Relaxed structures from a DFT study of these cases:
- Zn on Ni's site in NiAl (Pm-3m)
- Zn on Al's site in NiAl (Pm-3m)

They can include metastable forms and reference structures, such as a clean host or a free molecule. Learned potentials proposed many of the starting structures, and made any amorphous part.

A periodic cell (Al108Ni107Zn), relaxed in r2SCAN:
216
Lattice="8.5921 8.5921 8.5921 -8.5921 8.5921 -8.5921 -8.5921 -8.5921 8.5921" pbc="T T T"
Al -7.116 7.116 -7.116
Ni -8.592 5.723 -5.723
Ni -5.71 5.71 -5.71
Ni -5.723 8.592 -5.723
Al -10.023 4.292 -4.292
Al -7.161 4.292 -4.292
Al -4.296 4.296 -4.296
Al -7.16 7.16 -4.292
Al -4.292 7.161 -4.292
Al -4.292 10.023 -4.292
Ni -11.455 2.863 -2.863
Ni -8.592 2.861 -2.861
Ni -5.729 2.863 -2.863
Ni -2.882 2.882 -2.882
Ni -8.592 5.729 -2.867
Ni -5.729 5.729 -2.863
Ni -2.863 5.729 -2.863
Ni -5.729 8.592 -2.867
Ni -2.861 8.592 -2.861
Ni -2.863 11.455 -2.863
Al -1.476 1.476 -1.476
Al -12.885 1.432 -1.432
Al -10.024 1.431 -1.431
Al -7.16 1.431 -1.431
Al -4.3 1.432 -1.432
Al -10.023 4.296 -1.431
Al -7.161 4.296 -1.431
Al -4.3 4.3 -1.431
Al -1.432 4.3 -1.432
Al -7.161 7.161 -1.432
Al -4.296 7.161 -1.431
Al -1.431 7.16 -1.431
Al -4.296 10.023 -1.431
Al -1.431 10.024 -1.431
Al -1.432 12.885 -1.432
Ni -14.334 0 0
Ni -11.458 0 0
Ni -8.592 0 0
Ni -5.726 0 0
Ni -2.85 0 0
Zn 0 0 0
Ni -11.459 2.864 0
Ni -8.592 2.864 0
Ni -5.726 2.864 0
Ni -2.869 2.869 0
Ni 0 2.85 0
Ni -8.592 5.728 0
Ni -5.731 5.731 0
Ni -2.864 5.726 0
Ni 0 5.726 0
Ni -5.728 8.592 0
Ni -2.864 8.592 0
Ni 0 8.592 0
Ni -2.864 11.459 0
Ni 0 11.458 0
Ni 0 14.334 0
Al -12.885 -1.432 1.432
Al -10.024 -1.431 1.431
Al -7.16 -1.431 1.431
Al -4.3 -1.432 1.432
Al -12.885 1.432 1.432
Al -10.024 1.431 1.431
Al -7.16 1.431 1.431
Al -4.3 1.432 1.432
Al -10.023 4.296 1.431
Al -7.161 4.296 1.431
Al -4.3 4.3 1.431
Al -1.432 4.3 1.432
Al 1.432 4.3 1.432
Al -7.161 7.161 1.432
Al -4.296 7.161 1.431
Al -1.431 7.16 1.431
Al 1.431 7.16 1.431
Al -4.296 10.023 1.431
Al -1.431 10.024 1.431
Al 1.431 10.024 1.431
Al -1.432 12.885 1.432
Al 1.432 12.885 1.432
Al -1.476 -1.476 1.476
Al -1.476 1.476 1.476
Al 1.476 1.476 1.476
Ni -11.455 -2.863 2.863
Ni -8.592 -2.861 2.861
Ni -5.729 -2.863 2.863
Ni -2.882 -2.882 2.882
Ni -11.459 0 2.864
Ni -8.592 0 2.864
Ni -5.726 0 2.864
Ni -2.869 0 2.869
Ni 0 0 2.85
Ni -11.455 2.863 2.863
Ni -8.592 2.861 2.861
Ni -5.729 2.863 2.863
Ni -2.882 2.882 2.882
Ni 0 2.869 2.869
Ni 2.882 2.882 2.882
Ni -8.592 5.729 2.867
Ni -5.729 5.729 2.863
Ni -2.863 5.729 2.863
Ni 0 5.726 2.864
Ni 2.863 5.729 2.863
Ni -5.729 8.592 2.867
Ni -2.861 8.592 2.861
Ni 0 8.592 2.864
Ni 2.861 8.592 2.861
Ni -2.863 11.455 2.863
Ni 0 11.459 2.864
Ni 2.863 11.455 2.863
Al -10.023 -4.292 4.292
Al -7.161 -4.292 4.292
Al -4.296 -4.296 4.296
Al -10.023 -1.431 4.296
Al -7.161 -1.431 4.296
Al -4.3 -1.431 4.3
Al -1.432 -1.432 4.3
Al -10.023 1.431 4.296
Al -7.161 1.431 4.296
Al -4.3 1.431 4.3
Al -1.432 1.432 4.3
Al 1.432 1.432 4.3
Al -10.023 4.292 4.292
Al -7.161 4.292 4.292
Al -4.296 4.296 4.296
Al -1.431 4.3 4.3
Al 1.431 4.3 4.3
Al 4.296 4.296 4.296
Al -7.16 7.16 4.292
Al -4.292 7.161 4.292
Al -1.431 7.161 4.296
Al 1.431 7.161 4.296
Al 4.292 7.161 4.292
Al -4.292 10.023 4.292
Al -1.431 10.023 4.296
Al 1.431 10.023 4.296
Al 4.292 10.023 4.292
Ni -8.592 -5.723 5.723
Ni -5.71 -5.71 5.71
Ni -8.592 -2.867 5.729
Ni -5.729 -2.863 5.729
Ni -2.863 -2.863 5.729
Ni -8.592 0 5.728
Ni -5.731 0 5.731
Ni -2.864 0 5.726
Ni 0 0 5.726
Ni -8.592 2.867 5.729
Ni -5.729 2.863 5.729
Ni -2.863 2.863 5.729
Ni 0 2.864 5.726
Ni 2.863 2.863 5.729
Ni -8.592 5.723 5.723
Ni -5.71 5.71 5.71
Ni -2.863 5.729 5.729
Ni 0 5.731 5.731
Ni 2.863 5.729 5.729
Ni 5.71 5.71 5.71
Ni -5.723 8.592 5.723
Ni -2.867 8.592 5.729
Ni 0 8.592 5.728
Ni 2.867 8.592 5.729
Ni 5.723 8.592 5.723
Al -7.116 -7.116 7.116
Al -7.116 7.116 7.116
Al 7.116 7.116 7.116
Al -7.16 -4.292 7.16
Al -4.292 -4.292 7.161
Al -7.161 -1.432 7.161
Al -4.296 -1.431 7.161
Al -1.431 -1.431 7.16
Al -7.161 1.432 7.161
Al -4.296 1.431 7.161
Al -1.431 1.431 7.16
Al 1.431 1.431 7.16
Al -7.16 4.292 7.16
Al -4.292 4.292 7.161
Al -1.431 4.296 7.161
Al 1.431 4.296 7.161
Al 4.292 4.292 7.161
Al -4.292 7.16 7.16
Al -1.432 7.161 7.161
Al 1.432 7.161 7.161
Al 4.292 7.16 7.16
Ni -5.723 -5.723 8.592
Ni -5.729 -2.867 8.592
Ni -2.861 -2.861 8.592
Ni -5.728 0 8.592
Ni -2.864 0 8.592
Ni 0 0 8.592
Ni -5.729 2.867 8.592
Ni -2.861 2.861 8.592
Ni 0 2.864 8.592
Ni 2.861 2.861 8.592
Ni -5.723 5.723 8.592
Ni -2.867 5.729 8.592
Ni 0 5.728 8.592
Ni 2.867 5.729 8.592
Ni 5.723 5.723 8.592
Al -4.292 -4.292 10.023
Al -4.296 -1.431 10.023
Al -1.431 -1.431 10.024
Al -4.296 1.431 10.023
Al -1.431 1.431 10.024
Al 1.431 1.431 10.024
Al -4.292 4.292 10.023
Al -1.431 4.296 10.023
Al 1.431 4.296 10.023
Al 4.292 4.292 10.023
Ni -2.863 -2.863 11.455
Ni -2.864 0 11.459
Ni 0 0 11.458
Ni -2.863 2.863 11.455
Ni 0 2.864 11.459
Ni 2.863 2.863 11.455
Al -1.432 -1.432 12.885
Al -1.432 1.432 12.885
Al 1.432 1.432 12.885
Ni 0 0 14.334

A periodic cell (Al107Ni108Zn), relaxed in r2SCAN:
216
Lattice="8.5921 8.5921 8.5921 -8.5921 8.5921 -8.5921 -8.5921 -8.5921 8.5921" pbc="T T T"
Al -7.16 7.174 -7.16
Ni -8.591 5.73 -5.729
Ni -5.729 5.73 -5.729
Ni -5.714 8.578 -5.714
Al -10.024 4.296 -4.297
Al -7.16 4.296 -4.296
Al -4.297 4.296 -4.297
Al -7.16 7.159 -4.295
Al -4.295 7.159 -4.295
Al -4.295 10.024 -4.295
Ni -11.455 2.864 -2.865
Ni -8.592 2.864 -2.864
Ni -5.728 2.864 -2.864
Ni -2.865 2.864 -2.865
Ni -8.592 5.727 -2.863
Ni -5.728 5.727 -2.863
Ni -2.864 5.728 -2.864
Ni -5.729 8.593 -2.866
Ni -2.863 8.592 -2.863
Ni -2.863 11.456 -2.863
Al -12.887 1.432 -1.433
Al -10.025 1.432 -1.432
Al -7.16 1.432 -1.432
Al -4.296 1.432 -1.432
Al -1.433 1.432 -1.433
Al -10.025 4.296 -1.431
Al -7.16 4.295 -1.431
Al -4.296 4.296 -1.431
Al -1.433 4.297 -1.433
Al -7.16 7.16 -1.432
Al -4.297 7.161 -1.432
Al -1.431 7.16 -1.431
Al -4.296 10.024 -1.432
Al -1.431 10.024 -1.431
Al -1.431 12.889 -1.431
Ni -11.458 0.001 0.001
Ni -8.593 0.001 0.001
Ni -5.727 0.001 0.001
Ni -2.862 0.001 0.001
Ni -11.458 2.863 0.001
Ni -8.593 2.863 0.001
Ni -5.727 2.863 0.001
Ni -2.862 2.863 0.001
Ni -0.014 2.878 -0.014
Ni -8.592 5.728 0
Ni -5.728 5.728 0
Ni -2.865 5.729 0
Ni 0.001 5.726 0.001
Ni -5.729 8.593 -0.001
Ni -2.864 8.592 0
Ni 0.001 8.591 0.001
Ni -2.864 11.456 0
Ni 0.001 11.457 0.001
Ni 0.001 14.322 0.001
Al -12.887 -1.433 1.432
Al -10.025 -1.432 1.432
Al -7.16 -1.432 1.432
Al -4.296 -1.432 1.432
Al -1.433 -1.433 1.432
Al -12.902 1.432 1.432
Al -10.027 1.432 1.432
Al -7.16 1.432 1.432
Al -4.294 1.432 1.432
Al -1.418 1.432 1.432
Zn 1.432 1.432 1.432
Al -10.025 4.296 1.432
Al -7.16 4.296 1.432
Al -4.296 4.296 1.432
Al -1.433 4.297 1.432
Al 1.432 4.282 1.432
Al -7.16 7.16 1.432
Al -4.297 7.161 1.432
Al -1.432 7.16 1.432
Al 1.432 7.158 1.432
Al -4.296 10.024 1.432
Al -1.432 10.024 1.432
Al 1.432 10.024 1.432
Al -1.432 12.889 1.432
Al 1.432 12.891 1.432
Ni -11.455 -2.865 2.864
Ni -8.592 -2.864 2.864
Ni -5.728 -2.864 2.864
Ni -2.865 -2.865 2.864
Ni -11.458 0.001 2.863
Ni -8.593 0.001 2.863
Ni -5.727 0.001 2.863
Ni -2.862 0.001 2.863
Ni -0.014 -0.014 2.878
Ni -11.458 2.863 2.863
Ni -8.593 2.863 2.863
Ni -5.727 2.863 2.863
Ni -2.862 2.863 2.863
Ni -0.014 2.878 2.878
Ni 2.878 2.878 2.878
Ni -8.592 5.728 2.864
Ni -5.728 5.728 2.864
Ni -2.865 5.729 2.864
Ni 0.001 5.726 2.863
Ni 2.863 5.726 2.863
Ni -5.729 8.593 2.865
Ni -2.864 8.592 2.864
Ni 0.001 8.591 2.863
Ni 2.863 8.591 2.863
Ni -2.864 11.456 2.864
Ni 0.001 11.457 2.863
Ni 2.863 11.457 2.863
Al -10.024 -4.297 4.296
Al -7.16 -4.296 4.296
Al -4.297 -4.297 4.296
Al -10.025 -1.431 4.296
Al -7.16 -1.431 4.295
Al -4.296 -1.431 4.296
Al -1.433 -1.433 4.297
Al -10.025 1.432 4.296
Al -7.16 1.432 4.296
Al -4.296 1.432 4.296
Al -1.433 1.432 4.297
Al 1.432 1.432 4.282
Al -10.025 4.296 4.296
Al -7.16 4.295 4.295
Al -4.296 4.296 4.296
Al -1.433 4.297 4.297
Al 1.432 4.297 4.297
Al 4.297 4.297 4.297
Al -7.16 7.16 4.296
Al -4.297 7.161 4.296
Al -1.431 7.16 4.296
Al 1.432 7.16 4.296
Al 4.296 7.16 4.296
Al -4.296 10.024 4.296
Al -1.431 10.024 4.295
Al 1.432 10.024 4.296
Al 4.295 10.024 4.295
Ni -8.591 -5.729 5.73
Ni -5.729 -5.729 5.73
Ni -8.592 -2.863 5.727
Ni -5.728 -2.863 5.727
Ni -2.864 -2.864 5.728
Ni -8.592 0 5.728
Ni -5.728 0 5.728
Ni -2.865 0 5.729
Ni 0.001 0.001 5.726
Ni -8.592 2.864 5.728
Ni -5.728 2.864 5.728
Ni -2.865 2.864 5.729
Ni 0.001 2.863 5.726
Ni 2.863 2.863 5.726
Ni -8.592 5.727 5.727
Ni -5.728 5.727 5.727
Ni -2.864 5.728 5.728
Ni 0 5.729 5.729
Ni 2.864 5.729 5.729
Ni 5.728 5.728 5.728
Ni -5.729 8.593 5.73
Ni -2.863 8.592 5.727
Ni 0 8.592 5.728
Ni 2.864 8.592 5.728
Ni 5.727 8.592 5.727
Al -7.16 -7.16 7.174
Al -7.16 -4.295 7.159
Al -4.295 -4.295 7.159
Al -7.16 -1.432 7.16
Al -4.297 -1.432 7.161
Al -1.431 -1.431 7.16
Al -7.16 1.432 7.16
Al -4.297 1.432 7.161
Al -1.432 1.432 7.16
Al 1.432 1.432 7.158
Al -7.16 4.296 7.16
Al -4.297 4.296 7.161
Al -1.431 4.296 7.16
Al 1.432 4.296 7.16
Al 4.296 4.296 7.16
Al -7.16 7.159 7.159
Al -4.295 7.159 7.159
Al -1.432 7.161 7.161
Al 1.432 7.161 7.161
Al 4.296 7.161 7.161
Al 7.159 7.159 7.159
Ni -5.714 -5.714 8.578
Ni -5.729 -2.866 8.593
Ni -2.863 -2.863 8.592
Ni -5.729 -0.001 8.593
Ni -2.864 0 8.592
Ni 0.001 0.001 8.591
Ni -5.729 2.865 8.593
Ni -2.864 2.864 8.592
Ni 0.001 2.863 8.591
Ni 2.863 2.863 8.591
Ni -5.729 5.73 8.593
Ni -2.863 5.727 8.592
Ni 0 5.728 8.592
Ni 2.864 5.728 8.592
Ni 5.727 5.727 8.592
Ni -5.714 8.578 8.578
Ni 8.578 8.578 8.578
Al -4.295 -4.295 10.024
Al -4.296 -1.432 10.024
Al -1.431 -1.431 10.024
Al -4.296 1.432 10.024
Al -1.432 1.432 10.024
Al 1.432 1.432 10.024
Al -4.296 4.296 10.024
Al -1.431 4.295 10.024
Al 1.432 4.296 10.024
Al 4.295 4.295 10.024
Ni -2.863 -2.863 11.456
Ni -2.864 0 11.456
Ni 0.001 0.001 11.457
Ni -2.864 2.864 11.456
Ni 0.001 2.863 11.457
Ni 2.863 2.863 11.457
Al -1.431 -1.431 12.889
Al -1.432 1.432 12.889
Al 1.432 1.432 12.891
Ni 0.001 0.001 14.322
